Relaxed surfaces of WO3 (I-42d)

Miller indices refer to the conventional cell with roughly a = 7.2 Å, c = 10.4 Å. A slab's termination, or an adsorbate's site, needn't be the most stable one. Unless it was free, the lattice is the bulk crystal's, which may come from another functional.

A (101) slab (48 O and 16 W atoms), relaxed in r2SCAN+U with the first 26 atoms held:
64
Lattice="7.2836 0 0 -0.1828 12.5082 0 0 0 26.6678" pbc="T T F"
O 3.691 0.563 11.078
O -0.042 6.817 11.078
O 2.308 2.825 11.175
O 4.971 2.919 11.181
O 5.858 9.079 11.175
O 1.238 9.173 11.181
W 1.953 0.959 11.273
W 5.503 7.213 11.273
W 5.594 1.266 11.493
W 1.861 7.52 11.493
W 3.464 4.236 11.712
W 7.015 10.49 11.712
O 0.049 1.578 11.805
O 4.884 5.497 11.81
O 3.6 7.832 11.805
O 1.151 11.751 11.81
O 2.233 5.525 11.907
O 5.784 11.78 11.907
O 2.325 1.209 13.294
O 4.976 1.31 13.29
O 5.875 7.464 13.294
O 1.243 7.564 13.29
O 3.58 3.579 13.377
O 7.131 9.833 13.377
W 3.556 1.809 14.453
W 7.106 8.064 14.453
O 6.913 12.263 7.106
O 3.43 5.974 7.153
O 1.194 4.788 8.243
W 2.64 5.623 8.625
W 7.018 12.406 8.79
O 1.443 0.74 9.448
O 5.829 0.811 9.56
O 7.05 10.828 9.59
O 3.578 4.488 9.749
O 4.936 7.024 9.661
O 2.14 7.132 9.678
O 5.247 2.868 15.405
O 1.407 9.146 15.469
O 5.857 9.23 15.514
O 3.825 0.475 15.615
O 2.525 2.79 15.597
O 7.175 6.882 15.746
W 5.601 3.086 17.093
W 1.879 9.342 17.146
O 0.158 2.806 17.184
O 3.672 8.919 17.196
O 1.42 5.119 17.348
W 5.61 9.447 17.264
O 6.074 4.956 17.417
O 2.343 11.124 17.489
O 0.045 9.967 17.647
O 4.948 11.118 17.58
W 2.006 3.304 17.662
O 3.886 3.667 17.678
O 2.477 1.375 17.773
O 5.177 1.428 17.776
W 3.738 0.069 17.9
W 0.024 6.254 17.939
O 1.348 7.786 17.944
O 5.959 7.783 17.999
O 1.766 3.357 19.336
O 0.065 5.967 19.597
O 3.622 12.389 19.578

A (001) slab (24 O and 8 W atoms), relaxed in r2SCAN+U:
32
Lattice="7.1916 0 0 0 7.1916 0 0 0 25.152" pbc="T T F"
O 1.504 1.54 7.343
O 5.688 5.651 7.343
O 0 3.596 8.134
W 0.486 1.83 8.67
W 6.706 5.362 8.67
O 0 0 8.925
O 5.902 2.194 9.928
O 1.29 4.998 9.928
O 1.559 2.23 10.008
O 5.633 4.962 10.008
O 3.596 3.596 10.736
W 5.389 3.271 11.256
W 1.802 3.921 11.256
O 0 3.596 11.78
O 4.865 2.156 12.538
O 2.326 5.036 12.538
O 2.156 2.326 12.614
O 5.036 4.865 12.614
O 3.596 0 13.372
W 3.271 1.802 13.896
W 3.921 5.389 13.896
O 3.596 3.596 14.416
O 4.962 1.559 15.144
O 2.23 5.633 15.144
O 2.194 1.29 15.224
O 4.998 5.902 15.224
O 0 0 16.227
W 5.362 0.486 16.482
W 1.83 6.706 16.482
O 3.596 0 17.018
O 5.651 1.504 17.809
O 1.54 5.688 17.809

A (101) slab (48 O and 16 W atoms), relaxed in r2SCAN+U with the first 26 atoms held:
64
Lattice="7.2836 0 0 -0.1828 12.5082 0 0 0 26.5809" pbc="T T F"
O 3.691 0.563 11.074
O -0.042 6.817 11.074
O 2.308 2.825 11.171
O 4.971 2.919 11.177
O 5.858 9.079 11.171
O 1.238 9.173 11.177
W 1.953 0.959 11.269
W 5.503 7.213 11.269
W 5.594 1.266 11.489
W 1.861 7.52 11.489
W 3.464 4.236 11.708
W 7.015 10.49 11.708
O 0.049 1.578 11.801
O 4.884 5.497 11.806
O 3.6 7.832 11.801
O 1.151 11.751 11.806
O 2.233 5.525 11.903
O 5.784 11.78 11.903
O 2.325 1.209 13.29
O 4.976 1.31 13.286
O 5.875 7.464 13.29
O 1.243 7.564 13.286
O 3.58 3.579 13.373
O 7.131 9.833 13.373
W 3.556 1.809 14.449
W 7.106 8.064 14.449
O 3.356 5.995 7.105
O 6.993 12.233 7.153
O 4.754 11.04 8.226
W 6.194 11.877 8.619
W 3.462 6.143 8.788
O 4.985 6.987 9.438
O 3.496 4.567 9.599
O 2.09 7.058 9.556
O 1.385 0.765 9.657
O 5.871 0.87 9.669
O 7.125 10.743 9.758
O 3.794 0.109 15.412
O -0.057 6.199 15.402
O 5.258 2.528 15.56
O 1.196 8.586 15.604
O 5.866 8.621 15.622
O 2.566 2.472 15.782
O 2.263 10.756 17.015
W -0.004 5.859 17.142
O 3.615 8.437 17.146
W 3.497 12.068 17.123
W 5.609 2.545 17.277
O 1.445 4.473 17.383
O 0.193 2.168 17.498
O 6.196 4.375 17.519
O 4.803 10.777 17.478
W 1.861 8.856 17.577
O 5.169 0.809 17.677
O 5.992 6.994 17.675
O 1.293 7.003 17.781
W 5.428 8.964 17.761
O -0.072 9.377 17.762
O 2.596 0.793 17.892
W 1.98 2.788 17.911
O 3.96 3.089 17.94
O 2.099 9.212 19.223
O 5.117 8.84 19.42
O 1.811 2.895 19.586

A (310) slab (60 O and 20 W atoms), relaxed in r2SCAN+U with the first 30 atoms held:
80
Lattice="10.429 0 0 -5.2145 11.3709 0 0 0 26.1109" pbc="T T F"
O -0.009 7.366 11.142
W 1.304 10.718 11.097
W 3.911 5.37 11.265
O 5.223 3.772 11.375
O 2.616 6.604 11.396
O 7.813 2.797 11.7
O -1.863 9.097 11.918
O 1.863 9.097 11.918
O 2.599 4.026 12.137
O 7.83 0.218 12.441
O 0.009 3.051 12.462
W 9.125 1.453 12.571
W 1.304 7.475 12.74
O -0.009 10.828 12.695
O 0.744 5.685 13.055
O 4.471 5.685 13.055
O -0.009 0.543 13.416
W 1.304 3.895 13.371
W -1.304 9.918 13.54
O 0.009 8.32 13.649
O -2.599 11.153 13.67
O 2.599 7.345 13.974
O 1.863 2.274 14.193
O 8.566 2.274 14.193
O -2.616 8.574 14.411
O 2.616 4.767 14.715
O 5.223 7.599 14.736
W 3.911 6.001 14.845
W 1.304 0.653 15.014
O -0.009 4.005 14.969
O 3.168 3.377 6.918
O -3.74 10.256 6.864
O -2.464 5.96 7.469
O 5.277 5.263 7.693
O -0.477 1.268 7.783
W 4.141 3.929 8.195
O 5.991 7.782 8.151
W -4.068 9.554 8.371
O -0.561 7.984 8.55
W 6.818 6.08 8.694
O 5.176 2.626 8.85
O 4.938 10.382 9.142
W 9.117 0.748 9.168
O 7.759 1.959 9.176
O -2.607 9.63 9.401
O 7.048 4.439 9.557
O 3.161 4.523 9.621
O 2.485 10.807 9.71
O -2.622 6.998 10.004
W -1.191 8.258 10.107
O -0.02 9.915 10.23
O 5.133 6.204 10.315
W 6.507 2.866 10.485
O -0.547 1.263 10.728
O 5.921 1.118 10.853
O 5.402 2.371 15.193
O -4.528 10.238 15.247
O -0.548 10.151 15.39
W 6.496 8.515 15.624
O 5.148 5.203 15.796
O -0.026 1.446 15.902
W -1.189 3.09 15.99
O 7.785 4.343 16.098
O 2.543 0.514 16.309
O 3.146 6.844 16.488
O 7.061 6.932 16.571
O 7.729 1.713 16.657
W 5.979 2.078 16.763
O -2.708 9.414 16.98
W -1.227 10.457 17.023
O 5.166 8.729 17.262
W 6.789 5.288 17.39
O 4.927 0.765 17.486
O -0.6 3.355 17.565
O 5.839 3.581 17.782
W 4.123 7.433 17.917
O -0.301 9.577 18.14
O 5.254 6.097 18.418
O 7.883 5.32 18.67
O 3.156 7.989 19.198

A (114) slab (60 O and 20 W atoms), relaxed in r2SCAN+U with the first 30 atoms held:
80
Lattice="10.1705 0 0 5.0852 11.4293 0 0 0 26.413" pbc="T T F"
O 12.634 7.522 11.197
W 4.003 4.273 11.388
O 7.628 11.206 11.392
O 5.085 8.433 11.556
W 6.545 9.652 11.56
O 5.006 0.696 11.766
O 4.438 5.898 12.01
O 10.818 5.756 12.083
O 5.165 10.974 12.357
W 3.625 7.725 12.548
O 5.085 3.229 12.552
O 7.628 0.456 12.716
W 6.168 1.675 12.72
O 2.622 4.149 12.926
O 6.98 9.209 13.243
O 13.36 9.35 13.17
O 7.548 2.996 13.517
O 12.713 6.681 13.712
W 14.173 11.177 13.708
O 10.17 3.908 13.876
W 11.63 5.127 13.88
O 5.006 7.601 14.086
O 9.523 1.373 14.33
O 5.733 1.231 14.403
O 10.25 6.449 14.677
W 8.71 3.2 14.868
O 5.085 10.133 14.872
O 7.628 7.36 15.036
W 6.168 8.579 15.04
O 12.793 11.053 15.246
O 9.38 4.92 6.768
O 5.387 11.193 7.03
O 10.355 8.854 7.659
O 7.627 9.527 7.847
O 7.59 1.742 8.267
W 8.71 5.329 8.27
O 8.318 7.079 8.313
W 6.449 10.815 8.299
O 7.21 4.33 8.602
O 11.963 6.589 8.695
O 2.401 0.817 8.86
W 9.231 8.799 8.914
O 5.022 1.565 9.155
W 6.535 2.626 9.271
O 9.919 5.084 9.585
O 9.431 10.49 9.632
O 5.582 10.334 9.786
O 5.13 4.039 10.009
O 10.116 7.787 10.176
W 3.672 0.795 10.322
W 11.375 6.285 10.289
O 2.535 4.896 10.445
O 7.63 8.722 10.538
O 7.1 2.293 10.912
O 3.208 2.4 10.92
O 2.942 1.694 15.248
O 8.311 4.836 15.529
O 12.037 4.745 15.609
O 7.658 2.179 16.034
W 9.068 6.634 15.984
O 7.366 9.649 16.039
W 6.64 0.589 16.334
O 10.089 10.894 16.31
O 10.058 2.991 16.494
O 5.427 7.896 16.695
O 9.472 8.271 16.689
W 3.458 1.811 16.861
O 5.234 1.997 16.951
O 10.238 5.739 17.235
W 11.081 4.104 17.406
W 8.89 9.993 17.412
O 2.686 3.286 17.596
O 7.706 6.387 17.585
O 2.931 0.302 17.756
O 7.183 0.149 17.876
W 6.502 7.576 18.176
O 7.404 9.075 18.574
O 9.82 9.895 18.826
O 10.738 3.816 19.046
O 5.611 6.985 19.497

A (111) slab (60 O and 20 W atoms), relaxed in r2SCAN+U with the first 33 atoms held:
80
Lattice="10.1705 0 0 -5.0852 11.6028 0 0 0 27.9346" pbc="T T F"
O -2.543 11.157 11.681
W 3.625 3.041 11.757
O 2.622 7.322 11.92
O 0.08 10.212 11.941
W 1.46 8.677 12.096
O 5.085 6.362 12.172
O 4.438 1.256 12.423
O 0.647 1.187 12.566
O 0 7.699 12.824
W -1.083 11.186 12.9
O 5.006 3.864 13.062
O -2.622 6.754 13.084
W 6.168 5.219 13.239
O 2.543 2.904 13.315
O -1.895 9.401 13.565
O 1.895 9.331 13.708
O 7.628 4.241 13.967
W -1.46 7.728 14.042
O 2.622 0.406 14.205
O 0.08 3.297 14.226
W 1.46 1.761 14.382
O 0 11.049 14.457
O -0.647 5.943 14.708
O 5.733 5.874 14.851
O 0 0.783 15.109
W -1.083 4.27 15.185
O -0.08 8.551 15.348
O 2.463 11.441 15.369
W 1.083 9.906 15.524
O -2.543 7.591 15.6
O 8.275 2.485 15.851
O 1.895 2.416 15.994
O 2.543 8.928 16.252
O 9.161 2.257 7.345
O 0.307 7.191 7.584
O 5.027 9.836 8.119
O 2.447 9.042 8.376
O 7.238 5.082 8.578
O 6.728 2.351 8.707
W 1.355 7.644 8.841
W 8.516 1.84 8.851
O 3.178 11.595 9.068
O 2.485 6.306 9.339
W 3.922 9.874 9.403
O 5.047 5.394 9.719
O 0.116 1.479 9.761
W 6.713 4.02 9.789
O 8.472 3.231 10.126
O 4.372 8.081 10.063
O 0.446 8.096 10.311
O 5.005 3.057 10.571
W 3.977 6.395 10.696
O 5.153 10.687 10.68
O 2.465 1.978 10.761
W 1.116 0.597 11.001
O 2.492 9.722 10.997
O 3.081 4.718 11.357
O 6.943 4.776 11.437
O 2.881 5.669 15.752
W 8.771 0.777 16.315
O 7.766 5.058 16.467
O 5.182 7.896 16.664
O 0.009 4.295 16.842
W 6.672 6.49 16.768
O 4.329 10.66 17.083
O 0.422 10.621 17.174
O 5.19 5.29 17.399
W 3.408 5.539 17.358
O 0.001 1.578 17.599
W 4.089 8.913 17.704
W 0.886 3.13 17.877
O 7.596 0.855 17.966
O 2.619 4.024 18.07
O 3.098 7.115 18.174
O -2.946 7.003 18.287
W 1.48 11.112 18.621
O 2.485 9.694 18.944
O 4.995 8.964 19.138
O 0.393 3.479 19.46
O 0.574 11.576 19.983

A (110) slab (72 O and 24 W atoms), relaxed in r2SCAN+U:
96
Lattice="10.1705 0 0 0 10.429 0 0 0 30.1548" pbc="T T F"
O 6.02 1.093 7.313
O 0.441 2.362 7.438
O 1.912 7.217 7.47
O 9.405 7.569 7.514
O 4 9.356 7.567
O 7.921 2.755 8.084
O 0.056 5.01 8.32
W 0.516 6.858 8.373
W 9.624 3.264 8.474
W 6.539 1.539 8.865
W 4.084 9.394 9.253
O 5.326 0.234 9.731
O 5.742 2.976 9.668
O 7.932 0.712 9.767
O 7.809 4.766 9.929
O 2.38 5.838 9.931
O 4.439 7.74 9.894
O 2.468 9.804 9.93
O 0.521 7.866 9.977
O 9.889 2.599 10.097
O 5.12 5.335 10.592
O 0.004 0 10.726
W 6.56 4.248 10.993
W 3.531 6.371 11.097
W 1.098 9.074 11.281
W 8.882 1.314 11.427
O 7.625 2.662 11.607
O 2.512 7.805 11.744
O 5.194 3.37 12.461
O 3.239 5.17 12.466
O 6.998 5.348 12.463
O 5.061 7.172 12.492
O 1.906 10.408 12.518
O 8.265 0.071 12.565
O 0.002 1.896 12.566
O 10.166 8.554 12.59
O 2.631 2.592 13.164
O 7.628 7.952 13.219
W 6.34 6.734 13.617
W 1.52 1.294 13.736
W 4.103 3.921 13.736
W 8.93 9.23 14.099
O 0.026 0.047 14.419
O 5.145 5.259 14.363
O 0.69 2.667 14.989
O 2.561 4.565 14.985
O 2.555 0.761 15.104
O 4.439 2.654 15.074
O 7.615 5.975 15.051
O 5.731 7.869 15.081
O 9.48 7.882 15.166
O 7.61 9.779 15.17
O 10.144 5.262 15.736
O 5.026 0.045 15.792
W 1.241 4.016 16.056
W 8.65 6.509 16.419
W 6.068 9.136 16.419
W 3.831 1.519 16.538
O 2.542 2.737 16.936
O 7.539 7.807 16.991
O 0.004 3.339 17.565
O 8.264 5.194 17.637
O 1.906 5.286 17.59
O 10.168 7.11 17.589
O 3.172 0.133 17.692
O 5.109 1.957 17.663
O 4.977 8.585 17.694
O 6.932 10.384 17.689
O 7.659 2.591 18.411
O 2.545 7.877 18.548
W 1.288 6.529 18.728
W 9.072 3.859 18.874
W 6.639 1.157 19.058
W 3.61 9.463 19.162
O 10.166 5.215 19.428
O 5.05 0.121 19.563
O 0.281 7.814 20.058
O 7.791 0.623 20.224
O 9.65 2.651 20.178
O 7.703 4.589 20.225
O 2.362 9.981 20.226
O 5.732 2.526 20.261
O 4.844 5.449 20.423
O 2.238 5.927 20.388
O 4.428 8.191 20.487
W 6.087 4.18 20.902
W 3.631 6.754 21.29
W 0.547 8.478 21.681
W 9.655 1.644 21.782
O 10.115 10.225 21.835
O 2.25 7.97 22.071
O 0.765 2.355 22.641
O 6.171 4.142 22.588
O 8.259 2.003 22.685
O 9.729 7.576 22.717
O 4.15 6.307 22.841
